Relaxed structures: P42/mnm RuO2(100) on Fm-3m CdF2(110)

3 cells of RuO2(100) on 2 of CdF2(110), with [01-1] along [001]; the film is strained by −0.2% and −1.7% in the plane and +1.4% along its normal. The learned potential PET-MAD placed the film on the substrate, for up to three pairs of terminations. DFT then relaxed up to 6 Å on each side of the interface, with the rest of the substrate held and the rest of the film rigid, and the same atoms of each slab alone.

The interface (20 Cd, 40 F, 36 O and 18 Ru atoms), relaxed in r2SCAN+rVV10:
114
Lattice="0 5.3784 0 -7.6063 0 0 0 0 46.08" pbc="T T F"
F -7.603 1.417 6.866
F -3.8 1.417 6.866
F -3.805 3.964 6.86
F -0.002 3.964 6.86
Cd -5.704 2.69 7.057
Cd -1.9 2.69 7.057
Cd -3.804 5.378 8.707
Cd -0.001 5.378 8.707
F -5.705 1.318 8.839
F -1.901 1.318 8.839
F -5.707 4.059 8.842
F -1.903 4.059 8.842
F -3.804 1.342 10.688
F -0.001 1.342 10.688
Cd -5.706 2.689 10.723
Cd -1.903 2.689 10.723
F -3.805 4.034 10.687
F -0.002 4.034 10.687
Cd -3.803 0 12.589
Cd 0 0 12.589
F -5.705 1.345 12.589
F -1.902 1.345 12.589
F -5.705 4.034 12.589
F -1.902 4.034 12.589
F -3.803 1.345 14.49
F 0 1.345 14.49
Cd -5.705 2.689 14.49
Cd -1.902 2.689 14.49
F -3.803 4.034 14.49
F 0 4.034 14.49
Cd -3.803 0 16.392
Cd 0 0 16.392
F -5.705 1.345 16.392
F -1.902 1.345 16.392
F -5.705 4.034 16.392
F -1.902 4.034 16.392
F -3.803 1.345 18.293
F 0 1.345 18.293
Cd -5.705 2.689 18.293
Cd -1.902 2.689 18.293
F -3.803 4.034 18.293
F 0 4.034 18.293
F -5.717 1.378 20.122
F -1.907 4.009 20.128
Cd -7.595 0.008 20.229
Cd -3.819 0.009 20.215
F -1.892 1.283 20.219
F -5.714 4.079 20.253
Cd -1.899 2.604 22.009
F -4.052 1.306 22.126
Cd -5.675 2.802 22.095
F -3.6 4.005 22.133
F -7.334 1.364 22.177
F -0.266 4.074 22.169
F -1.903 1.105 23.505
F -5.751 4.361 23.607
Cd -0.062 0.013 24.071
Cd -3.715 5.275 24.054
F -1.855 4.554 25.146
F -4.567 1.359 25.402
O -6.957 0.44 26.037
O -4.296 4.123 25.986
O -1.775 2.21 26.111
Ru -5.21 0.178 26.947
Ru -2.656 3.709 26.903
Ru -0.179 1.888 27.055
O -3.395 0.013 27.757
O -5.944 1.827 27.786
O -0.88 3.595 27.793
O -3.411 2.706 28.336
O -5.938 4.498 28.338
O -0.89 0.876 28.412
Ru -2.676 1.076 29.202
Ru -5.171 2.895 29.201
Ru -0.102 4.654 29.22
O -4.436 1.262 30.064
O -6.952 3.047 30.072
O -1.897 4.84 30.073
O -6.962 0.354 30.627
O -1.899 2.148 30.618
O -4.422 3.952 30.622
Ru -5.193 0.174 31.485
Ru -0.126 1.961 31.483
Ru -2.657 3.757 31.484
O -5.961 1.779 32.349
O -0.89 3.572 32.349
O -3.426 5.365 32.349
O -0.893 0.882 32.868
O -3.429 2.675 32.868
O -5.964 4.468 32.868
Ru -2.652 1.071 33.744
Ru -5.188 2.863 33.744
Ru -0.117 4.656 33.744
O -4.42 1.261 34.604
O -6.956 3.054 34.604
O -1.885 4.846 34.604
O -6.957 0.366 35.152
O -1.886 2.159 35.152
O -4.421 3.952 35.152
Ru -5.184 0.183 36.018
Ru -0.114 1.976 36.018
Ru -2.649 3.769 36.018
O -3.413 0 36.878
O -5.948 1.793 36.878
O -0.877 3.586 36.878
O -0.863 0.912 37.448
O -3.399 2.705 37.448
O -5.934 4.497 37.448
Ru -2.694 1.015 38.29
Ru -5.23 2.808 38.29
Ru -0.159 4.601 38.29
O -4.303 1.432 39.208
O -6.839 3.225 39.208
O -1.768 5.018 39.208

The strained slab of P42/mnm RuO2(100) alone (36 O and 18 Ru atoms), relaxed in r2SCAN+rVV10:
54
Lattice="0 5.3784 0 -7.6063 0 0 0 0 26.88" pbc="T T F"
O -6.832 0.572 6.831
O -1.761 2.365 6.831
O -4.296 4.158 6.831
Ru -5.239 0.137 7.77
Ru -0.168 1.929 7.77
Ru -2.703 3.722 7.77
O -3.406 0.038 8.608
O -5.941 1.831 8.608
O -0.871 3.624 8.608
O -0.886 0.915 9.183
O -3.421 2.707 9.183
O -5.957 4.5 9.183
Ru -2.658 1.097 10.037
Ru -5.193 2.889 10.037
Ru -0.122 4.682 10.037
O -4.435 1.273 10.899
O -6.97 3.066 10.899
O -1.899 4.859 10.899
O -6.971 0.372 11.448
O -1.9 2.165 11.448
O -4.435 3.958 11.448
Ru -5.204 0.183 12.313
Ru -0.133 1.976 12.313
Ru -2.668 3.768 12.313
O -5.97 1.792 13.177
O -0.899 3.585 13.177
O -3.435 5.377 13.177
O -0.902 0.895 13.696
O -3.438 2.688 13.696
O -5.973 4.481 13.696
Ru -2.661 1.083 14.572
Ru -5.197 2.876 14.572
Ru -0.126 4.669 14.572
O -4.429 1.274 15.431
O -6.964 3.067 15.431
O -1.894 4.859 15.431
O -6.965 0.379 15.98
O -1.895 2.172 15.98
O -4.43 3.965 15.98
Ru -5.193 0.196 16.846
Ru -0.122 1.989 16.846
Ru -2.658 3.781 16.846
O -3.422 0.013 17.706
O -5.957 1.806 17.706
O -0.886 3.598 17.706
O -0.872 0.925 18.276
O -3.408 2.717 18.276
O -5.943 4.51 18.276
Ru -2.703 1.028 19.118
Ru -5.239 2.821 19.118
Ru -0.168 4.614 19.118
O -4.312 1.445 20.036
O -6.848 3.238 20.036
O -1.777 5.031 20.036
